Relaxed structures: Fm-3m AcH2(111) on Fm-3m NaBr(100)

6 cells of AcH2(111) on 5 of NaBr(100), with [10-1] along [011]; the film is strained by −0.2% and −4.0% in the plane and +1.2% along its normal. The learned potential PET-MAD placed the film on the substrate, for up to three pairs of terminations. DFT then relaxed up to 6 Å on each side of the interface, with the rest of the substrate held and the rest of the film rigid, and the same atoms of each slab alone.

The interface (24 Ac, 35 Br, 48 H and 35 Na atoms), relaxed in r2SCAN+rVV10:
142
Lattice="4.165 0 0 0 20.8248 0 0 0 46.08" pbc="T T F"
Br 2.084 2.077 6.947
Br 2.084 6.242 6.947
Br 2.084 10.407 6.947
Br 2.084 14.572 6.947
Br 2.084 18.737 6.947
Na 0.003 4.162 7.076
Na 0.003 8.327 7.076
Na 0.003 12.492 7.076
Na 0.003 16.657 7.076
Na 0.003 20.822 7.076
Na 2.091 2.085 9.938
Na 2.091 6.25 9.938
Na 2.091 10.415 9.938
Na 2.091 14.58 9.938
Na 2.091 18.745 9.938
Br 0 4.162 9.975
Br 0 8.327 9.975
Br 0 12.492 9.975
Br 0 16.657 9.975
Br 0 20.822 9.975
Na 0 0 12.908
Br 2.083 2.083 12.908
Na 0 4.165 12.908
Br 2.083 6.247 12.908
Na 0 8.33 12.908
Br 2.083 10.412 12.908
Na 0 12.495 12.908
Br 2.083 14.577 12.908
Na 0 16.66 12.908
Br 2.083 18.742 12.908
Br 0 0 15.853
Na 2.083 2.083 15.853
Br 0 4.165 15.853
Na 2.083 6.247 15.853
Br 0 8.33 15.853
Na 2.083 10.412 15.853
Br 0 12.495 15.853
Na 2.083 14.577 15.853
Br 0 16.66 15.853
Na 2.083 18.742 15.853
Na 0 0 18.798
Br 2.083 2.083 18.798
Na 0 4.165 18.798
Br 2.083 6.247 18.798
Na 0 8.33 18.798
Br 2.083 10.412 18.798
Na 0 12.495 18.798
Br 2.083 14.577 18.798
Na 0 16.66 18.798
Br 2.083 18.742 18.798
Na 2.077 2.096 21.736
Br 4.161 4.179 21.73
Br 4.165 8.327 21.739
Na 2.078 10.367 21.727
Br 4.158 12.469 21.725
Br 4.162 0.002 21.757
Na 2.083 6.265 21.756
Na 2.079 14.56 21.798
Br 0 16.614 21.806
Na 2.083 18.713 21.804
Na 4.158 4.221 24.641
Na 0.004 12.341 24.57
Na 4.144 0.13 24.668
Br 2.035 2.187 24.688
Br 2.107 6.312 24.711
Na 4.148 8.336 24.731
Br 2.061 10.333 24.692
Br 2.109 18.708 24.74
Br 2.059 14.418 24.844
Na 4.121 16.531 24.802
H 3.977 8.549 27.1
H 3.968 1.448 27.238
H 3.984 15.703 27.219
H 1.821 12.153 27.425
H 1.812 5.022 27.489
H 1.825 19.021 27.715
Ac 1.863 2.687 28.18
Ac 3.906 6.195 28.209
Ac 1.868 9.769 28.151
Ac 3.915 13.266 28.28
Ac 1.881 16.689 28.314
Ac 3.916 20.073 28.428
H 3.942 3.846 29.04
H 1.83 7.392 28.988
H 3.947 10.88 29.012
H 1.837 0.403 29.146
H 1.837 14.34 29.101
H 3.96 17.725 29.167
H 1.854 9.687 30.646
H 1.853 2.739 30.685
H 3.933 6.202 30.657
H 3.935 13.151 30.706
H 1.857 16.622 30.753
H 3.936 20.092 30.822
Ac 3.937 3.858 31.599
Ac 1.85 7.341 31.583
Ac 3.938 10.801 31.593
Ac 1.852 14.271 31.638
Ac 1.852 0.401 31.662
Ac 3.94 17.735 31.672
H 3.934 1.501 32.521
H 1.852 4.972 32.521
H 3.934 8.442 32.521
H 1.852 11.913 32.521
H 3.934 15.384 32.521
H 1.852 18.855 32.521
H 1.857 0.384 34.183
H 3.94 3.855 34.183
H 1.857 7.326 34.183
H 3.94 10.797 34.183
H 1.857 14.268 34.183
H 3.94 17.738 34.183
Ac 3.94 1.508 35.043
Ac 1.858 4.979 35.043
Ac 3.94 8.45 35.043
Ac 1.858 11.921 35.043
Ac 3.94 15.392 35.043
Ac 1.858 18.862 35.043
H 1.857 2.639 35.942
H 3.939 6.109 35.942
H 1.857 9.58 35.942
H 3.939 13.051 35.942
H 1.857 16.522 35.942
H 3.939 19.992 35.942
H 3.936 1.506 37.57
H 1.853 4.977 37.57
H 3.936 8.448 37.57
H 1.853 11.919 37.57
H 3.936 15.39 37.57
H 1.853 18.86 37.57
Ac 1.856 2.632 38.414
Ac 3.939 6.103 38.414
Ac 1.856 9.574 38.414
Ac 3.939 13.045 38.414
Ac 1.856 16.516 38.414
Ac 3.939 19.986 38.414
H 1.854 0.297 39.213
H 3.937 3.768 39.213
H 1.854 7.239 39.213
H 3.937 10.71 39.213
H 1.854 14.181 39.213
H 3.937 17.651 39.213

The strained slab of Fm-3m AcH2(111) alone (24 Ac and 48 H atoms), relaxed in r2SCAN+rVV10:
72
Lattice="4.165 0 0 0 20.8248 0 0 0 25.6" pbc="T T F"
H 3.932 1.671 6.73
H 1.85 5.141 6.73
H 3.932 8.612 6.73
H 1.85 12.083 6.73
H 3.932 15.554 6.73
H 1.85 19.025 6.73
Ac 1.85 2.797 7.724
Ac 3.933 6.267 7.724
Ac 1.85 9.738 7.724
Ac 3.933 13.209 7.724
Ac 1.85 16.68 7.724
Ac 3.933 20.151 7.724
H 1.85 0.448 8.525
H 3.933 3.919 8.525
H 1.85 7.39 8.525
H 3.933 10.861 8.525
H 1.85 14.331 8.525
H 3.933 17.802 8.525
H 1.851 2.768 10.163
H 3.934 6.239 10.163
H 1.851 9.709 10.163
H 3.934 13.18 10.163
H 1.851 16.651 10.163
H 3.934 20.122 10.163
Ac 1.852 0.422 11.071
Ac 3.934 3.893 11.071
Ac 1.852 7.364 11.071
Ac 3.934 10.834 11.071
Ac 1.852 14.305 11.071
Ac 3.934 17.776 11.071
H 3.933 1.537 11.971
H 1.851 5.008 11.971
H 3.933 8.478 11.971
H 1.851 11.949 11.971
H 3.933 15.42 11.971
H 1.851 18.891 11.971
H 1.856 0.42 13.633
H 3.939 3.891 13.633
H 1.856 7.362 13.633
H 3.939 10.833 13.633
H 1.856 14.304 13.633
H 3.939 17.774 13.633
Ac 3.939 1.544 14.492
Ac 1.857 5.015 14.492
Ac 3.939 8.486 14.492
Ac 1.857 11.957 14.492
Ac 3.939 15.428 14.492
Ac 1.857 18.898 14.492
H 1.856 2.674 15.392
H 3.938 6.145 15.392
H 1.856 9.616 15.392
H 3.938 13.087 15.392
H 1.856 16.558 15.392
H 3.938 20.028 15.392
H 3.934 1.542 17.02
H 1.852 5.013 17.02
H 3.934 8.484 17.02
H 1.852 11.955 17.02
H 3.934 15.425 17.02
H 1.852 18.896 17.02
Ac 1.855 2.668 17.864
Ac 3.938 6.139 17.864
Ac 1.855 9.61 17.864
Ac 3.938 13.081 17.864
Ac 1.855 16.552 17.864
Ac 3.938 20.022 17.864
H 1.853 0.333 18.663
H 3.936 3.804 18.663
H 1.853 7.275 18.663
H 3.936 10.746 18.663
H 1.853 14.217 18.663
H 3.936 17.687 18.663
